Relaxed structures: Cmce Ba2PdF6(100) on Pm-3m SrTiO3(100)

2 cells of Ba2PdF6(100) on 5 of SrTiO3(100), with [011] along [012]; the film is strained by +0.5% and +0.5% in the plane and −0.5% along its normal. The learned potential PET-MAD placed the film on the substrate, for up to three pairs of terminations. DFT then relaxed up to 6 Å on each side of the interface, with the rest of the substrate held and the rest of the film rigid, and the same atoms of each slab alone.

The interface (24 Ba, 72 F, 75 O, 12 Pd, 25 Sr and 25 Ti atoms), relaxed in r2SCAN+rVV10:
233
Lattice="3.902 7.804 0 -7.804 3.902 0 0 0 57.6" pbc="T T F"
O -1.954 1.948 6.829
O -5.856 5.85 6.829
O -1.954 5.85 6.829
O 1.948 5.85 6.829
O -1.954 9.752 6.829
Sr -7.8 3.904 7.037
Sr -3.898 3.904 7.037
Sr 0.004 3.904 7.037
Sr -3.898 7.806 7.037
Sr 0.004 7.806 7.037
Ti -1.95 1.952 8.729
Ti -5.852 5.854 8.729
Ti -1.95 5.854 8.729
Ti 1.952 5.854 8.729
Ti -1.95 9.756 8.729
O -0.001 1.949 8.774
O -5.854 3.9 8.774
O -1.952 3.9 8.774
O 1.95 3.9 8.774
O -3.903 5.851 8.774
O -0.001 5.851 8.774
O -1.952 7.802 8.774
O 1.95 7.802 8.774
O -3.903 9.753 8.774
O -0.001 9.753 8.774
O -1.952 1.949 10.74
O -5.854 5.851 10.74
O -1.952 5.851 10.74
O 1.95 5.851 10.74
O -1.952 9.753 10.74
Sr -7.802 3.903 10.782
Sr -3.9 3.903 10.782
Sr 0.002 3.903 10.782
Sr -3.9 7.805 10.782
Sr 0.002 7.805 10.782
O -3.902 1.951 12.675
Ti -1.951 1.951 12.675
O 0 1.951 12.675
O -5.853 3.902 12.675
O -1.951 3.902 12.675
O 1.951 3.902 12.675
Ti -5.853 5.853 12.675
O -3.902 5.853 12.675
Ti -1.951 5.853 12.675
O 0 5.853 12.675
Ti 1.951 5.853 12.675
O -1.951 7.804 12.675
O 1.951 7.804 12.675
O -3.902 9.755 12.675
Ti -1.951 9.755 12.675
Sr 0 0 14.626
O -1.951 1.951 14.626
Sr -3.902 3.902 14.626
Sr 0 3.902 14.626
O -5.853 5.853 14.626
O -1.951 5.853 14.626
O 1.951 5.853 14.626
Sr -3.902 7.804 14.626
Sr 0 7.804 14.626
O -1.951 9.755 14.626
O -3.902 1.951 16.577
Ti -1.951 1.951 16.577
O 0 1.951 16.577
O -5.853 3.902 16.577
O -1.951 3.902 16.577
O 1.951 3.902 16.577
Ti -5.853 5.853 16.577
O -3.902 5.853 16.577
Ti -1.951 5.853 16.577
O 0 5.853 16.577
Ti 1.951 5.853 16.577
O -1.951 7.804 16.577
O 1.951 7.804 16.577
O -3.902 9.755 16.577
Ti -1.951 9.755 16.577
Sr 0 0 18.528
O -1.951 1.951 18.528
Sr -3.902 3.902 18.528
Sr 0 3.902 18.528
O -5.853 5.853 18.528
O -1.951 5.853 18.528
O 1.951 5.853 18.528
Sr -3.902 7.804 18.528
Sr 0 7.804 18.528
O -1.951 9.755 18.528
Ti -1.979 1.972 20.421
O 1.972 7.796 20.428
O 0.014 9.74 20.425
O -0.002 1.947 20.483
O -5.849 3.892 20.475
O -1.943 3.879 20.484
O -3.901 5.837 20.467
O 0.013 5.841 20.482
Ti -5.881 5.884 20.477
Ti -1.983 5.88 20.472
Ti 1.93 5.888 20.477
O -5.842 7.802 20.496
O -1.938 7.79 20.474
O -3.879 9.738 20.499
Ti -1.966 9.78 20.476
O -2.018 1.851 22.417
O -5.86 5.83 22.423
O -1.951 5.828 22.406
O 1.982 5.927 22.435
O -1.837 9.74 22.437
Sr -7.8 3.9 22.477
Sr -3.954 3.945 22.46
Sr -0.023 3.96 22.476
Sr -3.93 7.847 22.503
Sr -0.055 7.806 22.458
Ti -1.974 1.978 24.217
O 0.005 1.892 24.348
O -1.951 3.847 24.306
O -5.794 3.869 24.346
O -3.888 5.814 24.312
Ti -5.931 5.949 24.327
Ti -2.04 5.901 24.314
O 0.03 5.894 24.273
O -5.851 7.796 24.29
O -1.905 7.771 24.328
O -3.85 9.776 24.317
Ti 1.858 5.901 24.353
Ti -2.024 9.803 24.358
O 2.016 7.804 24.546
O -3.797 1.897 24.598
F -5.858 5.726 26.297
F -1.905 5.734 26.268
F 1.897 5.855 26.324
F -1.895 9.827 26.334
Ba -3.817 4.017 26.613
Ba -0.307 7.672 26.71
Ba -3.907 11.586 26.79
F -0.468 2.424 27.775
Ba 1.785 3.84 27.958
F 1.761 8.002 28.282
F -4.066 9.446 28.337
F -4.078 6.061 28.419
F -5.743 3.858 28.468
F 0.19 5.76 28.646
F -3.015 2.883 28.782
F -1.542 8.256 28.81
Pd -1.222 2.949 29.554
Pd -4.888 4.977 29.845
Pd 1.044 7.051 29.87
Pd -2.981 8.942 29.908
F 0.627 3.006 30.339
F 1.786 8.411 31.094
F -4.421 9.613 31.098
F -4.22 6.22 31.22
F -1.95 3.527 31.311
F -5.559 3.831 31.293
F 0.445 6.043 31.455
F -1.97 8.428 31.517
Ba -0.011 0.104 32.506
Ba -3.915 2.056 32.503
Ba 1.938 4.007 32.503
Ba -1.962 5.957 32.506
F -1.971 1.112 34.024
F 0.975 2.025 34.026
F -5.853 3 34.026
F -2.947 4.039 34.027
F 0 4.951 34.026
F 2.906 5.99 34.027
F -3.922 6.965 34.024
F -0.976 7.878 34.026
Ba -0.987 3.032 35.546
Ba -4.887 4.985 35.549
Ba 0.966 6.936 35.549
Ba -2.938 8.885 35.546
F -1.256 0.735 36.871
F 1.312 2.771 36.861
F -3.284 3.301 36.869
F -6.573 3.386 36.861
F -0.72 5.336 36.861
F 2.569 5.252 36.869
F -3.207 6.588 36.871
F -0.639 8.624 36.861
Pd -0.007 0.108 38.269
Pd -3.916 2.058 38.268
Pd 1.937 4.009 38.268
Pd -1.958 5.961 38.269
F -1.251 0.723 39.676
F 1.31 2.762 39.666
F -3.287 3.297 39.675
F -6.566 3.378 39.667
F 2.566 5.248 39.675
F -0.713 5.329 39.667
F -3.202 6.576 39.676
F -0.641 8.615 39.666
Ba -0.987 3.031 40.992
Ba -4.89 4.983 40.989
Ba 0.963 6.934 40.989
Ba -2.938 8.884 40.992
F -1.972 1.112 42.513
F 0.975 2.024 42.512
F -5.853 3 42.512
F -2.947 4.039 42.51
F 0 4.951 42.512
F 2.906 5.989 42.51
F -3.922 6.965 42.513
F -0.976 7.877 42.512
Ba -0.011 0.106 44.032
Ba -3.911 2.058 44.035
Ba 1.942 4.009 44.035
Ba -1.962 5.959 44.032
F 0.256 2.41 45.347
F -5.516 3.747 45.347
F 0.336 5.698 45.347
F -1.695 8.263 45.347
F -2.231 3.661 45.357
F -4.26 6.227 45.355
F 1.593 8.178 45.355
F -4.182 9.514 45.357
Pd -0.985 3.029 46.737
Pd -2.936 8.882 46.737
Pd -4.894 4.985 46.766
Pd 0.959 6.936 46.766
F 0.273 2.39 48.104
F -2.24 3.65 48.118
F -1.678 8.243 48.104
F -4.191 9.503 48.118
F -5.53 3.715 48.174
F 0.323 5.666 48.174
F -4.26 6.25 48.179
F 1.593 8.201 48.179
Ba -0.018 0.102 49.513
Ba -3.923 2.054 49.51
Ba 1.93 4.005 49.51
Ba -1.969 5.955 49.513
F 1.007 2.03 50.723
F -3.007 4.033 50.722
F 2.846 5.984 50.722
F -0.944 7.883 50.723

The strained slab of Cmce Ba2PdF6(100) alone (24 Ba, 72 F and 12 Pd atoms), relaxed in r2SCAN+rVV10:
108
Lattice="3.902 7.804 0 -7.804 3.902 0 0 0 38.4" pbc="T T F"
F 0.009 9.481 6.773
F -6.716 5.515 7.167
F 1.834 6.134 7.17
F -1.228 4.677 7.308
Ba -0.534 7.128 7.463
Ba -3.2 3.425 8.327
Ba 3.623 7.698 8.273
Ba 1.438 3.785 8.382
F -0.814 2.454 9.127
F -4.297 5.947 9.093
F -1.931 8.223 9.216
F 1.209 8.212 9.216
F -5.705 3.645 9.458
F -4.438 9.275 9.461
F 0.022 5.717 9.633
Pd -4.928 4.984 10.699
Pd -3.005 8.798 10.738
Pd 0.865 7.053 10.806
F -2.914 3.007 10.993
Pd -0.942 2.958 11.049
F 1.024 3.063 11.063
F -4.148 6.283 11.972
F 1.735 8.329 12.029
F -1.618 8.261 12.054
F -5.497 3.954 12.285
F -4.094 9.47 12.251
F 0.477 5.95 12.377
F -1.027 3.326 12.968
Ba -0.017 0.104 13.449
Ba -3.92 2.056 13.446
Ba 1.933 4.007 13.446
Ba -1.968 5.957 13.449
F -1.977 1.112 14.967
F 0.97 2.024 14.969
F -5.859 2.999 14.97
F -2.953 4.038 14.97
F -0.006 4.95 14.97
F 2.9 5.989 14.97
F -3.928 6.965 14.967
F -0.981 7.877 14.969
Ba -0.992 3.032 16.489
Ba -4.892 4.984 16.492
Ba 0.961 6.935 16.492
Ba -2.943 8.885 16.489
F -1.261 0.735 17.814
F 1.306 2.771 17.804
F -3.29 3.3 17.812
F -6.578 3.385 17.804
F -0.725 5.336 17.804
F 2.563 5.251 17.812
F -3.212 6.588 17.814
F -0.645 8.624 17.804
Pd -0.013 0.108 19.212
Pd -3.922 2.058 19.211
Pd 1.931 4.009 19.211
Pd -1.964 5.961 19.212
F -1.256 0.723 20.619
F 1.304 2.762 20.609
F -3.293 3.297 20.618
F -6.572 3.377 20.61
F 2.561 5.248 20.618
F -0.719 5.328 20.61
F -3.208 6.576 20.619
F -0.647 8.615 20.609
Ba -0.992 3.03 21.935
Ba -4.896 4.982 21.932
Ba 0.957 6.933 21.932
Ba -2.943 8.883 21.935
F -1.977 1.112 23.456
F 0.97 2.024 23.456
F -5.859 3 23.455
F -2.952 4.038 23.453
F -0.006 4.951 23.455
F 2.901 5.989 23.453
F -3.928 6.965 23.456
F -0.981 7.877 23.456
Ba -0.017 0.105 24.975
Ba -3.917 2.058 24.978
Ba 1.936 4.009 24.978
Ba -1.968 5.958 24.975
F 0.25 2.41 26.29
F -5.522 3.747 26.29
F -2.237 3.661 26.3
F 0.331 5.697 26.29
F -4.266 6.227 26.298
F 1.588 8.178 26.298
F -1.701 8.263 26.29
F -4.188 9.514 26.3
Pd -0.991 3.029 27.68
Pd -4.9 4.985 27.709
Pd 0.953 6.936 27.709
Pd -2.942 8.882 27.68
F 0.268 2.39 29.047
F -1.683 8.243 29.047
F -2.245 3.65 29.061
F -5.536 3.715 29.117
F 0.317 5.665 29.117
F -4.266 6.25 29.122
F 1.587 8.201 29.122
F -4.196 9.503 29.061
Ba -0.024 0.102 30.456
Ba -3.929 2.053 30.453
Ba 1.924 4.004 30.453
Ba -1.974 5.955 30.456
F 1.001 2.029 31.666
F -3.013 4.033 31.665
F 2.841 5.984 31.665
F -0.95 7.882 31.666

The interface (24 Ba, 72 F, 75 O, 12 Pd, 25 Sr and 25 Ti atoms), relaxed in r2SCAN+rVV10:
233
Lattice="3.902 7.804 0 -7.804 3.902 0 0 0 57.6" pbc="T T F"
O -3.856 1.98 6.618
O 0.046 1.979 6.618
O -5.815 3.937 6.612
O -1.913 3.937 6.612
O -3.856 5.881 6.618
O 0.046 5.881 6.618
O -5.815 7.839 6.612
O -1.913 7.839 6.612
O 1.989 7.839 6.612
O -3.856 9.783 6.618
Ti -2.012 1.904 6.705
Ti -5.914 5.806 6.705
Ti -2.012 5.806 6.705
Ti 1.89 5.806 6.705
Ti -2.012 9.708 6.705
Sr -3.937 3.886 8.446
Sr -0.035 3.886 8.446
Sr -3.937 7.787 8.446
Sr -0.035 7.787 8.446
Sr 3.867 7.787 8.446
O -1.932 1.957 8.546
O -5.834 5.859 8.546
O -1.932 5.859 8.546
O 1.97 5.859 8.546
O -1.932 9.761 8.546
Ti -1.994 1.948 10.514
O -3.88 1.952 10.496
O 0.022 1.952 10.496
O -5.825 3.902 10.497
O -1.923 3.902 10.497
Ti -5.896 5.85 10.514
Ti -1.994 5.85 10.514
Ti 1.908 5.85 10.514
O -3.88 5.854 10.496
O 0.022 5.854 10.496
O -5.825 7.804 10.497
O -1.923 7.804 10.497
O 1.979 7.804 10.497
O -3.88 9.756 10.496
Ti -1.994 9.752 10.514
Sr 0 0 12.436
O -1.951 1.951 12.436
Sr -3.902 3.902 12.436
Sr 0 3.902 12.436
O -5.853 5.853 12.436
O -1.951 5.853 12.436
O 1.951 5.853 12.436
Sr -3.902 7.804 12.436
Sr 0 7.804 12.436
O -1.951 9.755 12.436
O -3.902 1.951 14.387
Ti -1.951 1.951 14.387
O 0 1.951 14.387
O -5.853 3.902 14.387
O -1.951 3.902 14.387
O 1.951 3.902 14.387
Ti -5.853 5.853 14.387
O -3.902 5.853 14.387
Ti -1.951 5.853 14.387
O 0 5.853 14.387
Ti 1.951 5.853 14.387
O -1.951 7.804 14.387
O 1.951 7.804 14.387
O -3.902 9.755 14.387
Ti -1.951 9.755 14.387
Sr 0 0 16.338
O -1.951 1.951 16.338
Sr -3.902 3.902 16.338
Sr 0 3.902 16.338
O -5.853 5.853 16.338
O -1.951 5.853 16.338
O 1.951 5.853 16.338
Sr -3.902 7.804 16.338
Sr 0 7.804 16.338
O -1.951 9.755 16.338
O -3.902 1.951 18.289
Ti -1.951 1.951 18.289
O 0 1.951 18.289
O -5.853 3.902 18.289
O -1.951 3.902 18.289
O 1.951 3.902 18.289
Ti -5.853 5.853 18.289
O -3.902 5.853 18.289
Ti -1.951 5.853 18.289
O 0 5.853 18.289
Ti 1.951 5.853 18.289
O -1.951 7.804 18.289
O 1.951 7.804 18.289
O -3.902 9.755 18.289
Ti -1.951 9.755 18.289
O -1.942 1.959 20.23
Sr -3.904 3.891 20.195
Sr 0.003 3.903 20.192
O -1.977 5.85 20.242
O 1.949 5.849 20.217
O -5.832 5.85 20.248
Sr -3.903 7.816 20.197
Sr 0.003 7.816 20.198
O -1.947 9.757 20.213
Sr -3.902 11.696 20.201
O 0.001 5.847 22.145
O -3.894 1.952 22.168
Ti -1.948 1.954 22.238
O 0.003 1.959 22.184
O -5.855 3.911 22.18
O -1.941 3.914 22.192
Ti -5.858 5.839 22.234
Ti -1.935 5.871 22.221
Ti 1.951 5.858 22.232
O -5.858 7.788 22.183
O -1.951 7.796 22.173
O 1.954 7.809 22.19
O -3.909 9.752 22.15
Ti -1.96 9.753 22.245
O -3.898 5.854 22.272
Sr -3.889 3.874 23.911
Sr 0.017 3.901 23.883
Sr -3.934 7.829 23.942
Sr 0.029 7.839 23.958
Sr 3.881 7.787 23.976
O 1.934 5.81 24.118
O -1.971 9.75 24.099
O -1.948 1.991 24.163
O -5.926 5.841 24.23
O -1.823 5.874 24.201
F -3.563 4.178 26.25
F -4.017 7.459 26.339
F -0.132 8.039 26.357
F -3.774 11.604 26.353
Ba -1.804 6.166 26.831
Ba -5.812 5.445 27.015
Ba -2.79 2.09 27.521
Ba -4.116 9.582 27.846
F -5.417 2.821 28.191
F -0.829 4.357 28.316
F 1.84 3.769 28.44
F -0.344 1.64 28.553
F -3.721 5.34 28.573
F 1.8 7.332 28.559
F -2.41 7.795 28.828
Pd 0.5 4.309 29.8
Pd 2.645 8.419 29.978
F -3.287 2.614 30.108
Pd -3.239 6.491 30.076
Pd -1.358 10.421 30.181
F -3.334 10.328 30.298
F -0.729 5.067 31.168
F 1.803 4.036 31.271
F -4.025 5.209 31.34
F -0.634 1.833 31.397
F 1.852 7.301 31.391
F -2.743 7.606 31.599
F -1.239 10.257 32.135
Ba -2.335 3.575 32.657
Ba -6.236 5.525 32.66
Ba -0.383 7.476 32.66
Ba -4.286 9.428 32.657
F -0.392 2.63 34.179
F -4.274 4.518 34.181
F -1.368 5.557 34.181
F 1.579 6.469 34.181
F -5.249 7.445 34.181
F -2.343 8.483 34.179
F 0.604 9.396 34.181
F -3.319 11.41 34.181
Ba 0.592 4.551 35.7
Ba -3.308 6.503 35.704
Ba 2.546 8.454 35.704
Ba -1.359 10.403 35.7
F -2.962 2.339 37.016
F 0.324 2.253 37.026
F -1.705 4.819 37.024
F -4.994 4.904 37.016
F 0.86 6.855 37.016
F -1.627 8.106 37.026
F -4.913 8.192 37.016
F -3.656 10.672 37.024
Pd -2.337 3.577 38.422
Pd -6.232 5.529 38.424
Pd -0.379 7.48 38.424
Pd -4.288 9.43 38.422
F 0.328 2.242 39.831
F -2.964 2.329 39.821
F -1.708 4.815 39.83
F -4.987 4.896 39.822
F 0.866 6.847 39.822
F -1.623 8.095 39.831
F -4.915 8.182 39.821
F -3.659 10.668 39.83
Ba 0.593 4.549 41.146
Ba -3.311 6.501 41.143
Ba 2.542 8.452 41.143
Ba -1.358 10.402 41.146
F -0.392 2.631 42.667
F -4.274 4.519 42.666
F -1.367 5.557 42.665
F 1.579 6.47 42.666
F -5.25 7.444 42.667
F -2.343 8.484 42.667
F 0.604 9.395 42.667
F -3.318 11.41 42.665
Ba -2.332 3.577 44.19
Ba -6.236 5.526 44.186
Ba -0.383 7.477 44.186
Ba -4.283 9.43 44.19
F -0.73 1.893 45.51
F 1.835 3.928 45.502
F -0.652 5.18 45.512
F -3.937 5.265 45.502
F 1.916 7.216 45.502
F -2.681 7.745 45.51
F -0.116 9.781 45.502
F -2.603 11.033 45.512
Pd 0.594 4.548 46.891
Pd -3.315 6.504 46.92
Pd 2.538 8.455 46.92
Pd -1.357 10.401 46.891
F -0.73 1.915 48.334
F 1.852 3.909 48.258
F -3.951 5.233 48.328
F -0.66 5.169 48.273
F 1.902 7.184 48.328
F -2.681 7.768 48.334
F -0.099 9.762 48.258
F -2.611 11.022 48.273
Ba -2.344 3.572 49.664
Ba -6.242 5.523 49.667
Ba -0.39 7.474 49.667
Ba -4.295 9.425 49.664
F -1.428 5.551 50.877
F -5.218 7.45 50.878
F 0.635 9.401 50.878
F -3.379 11.404 50.877
